Relaxed crystal structures

K2CuTaSe4 (Fddd), relaxed in r2SCAN+rVV10:
{"group": "Fddd", "origin": 2, "cell": {"a": 5.704, "b": 13.408, "c": 23.821}, "sites": [["K", "16g", 0.125, 0.125, 0.445], ["Cu", "8a", 0.125, 0.125, 0.125], ["Ta", "8b", 0.125, 0.125, 0.625], ["Se", "32h", 0.1192, 0.271, 0.9328]]}

Cu3TaSe4 (I-42m), relaxed in r2SCAN+rVV10:
{"group": "I-42m", "cell": {"a": 5.578, "c": 11.037}, "sites": [["Ta", "2a", 0, 0, 0], ["Cu", "2b", 0, 0, 0.5], ["Cu", "4d", 0, 0.5, 0.25], ["Se", "8i", 0.2512, 0.2512, 0.1268]]}
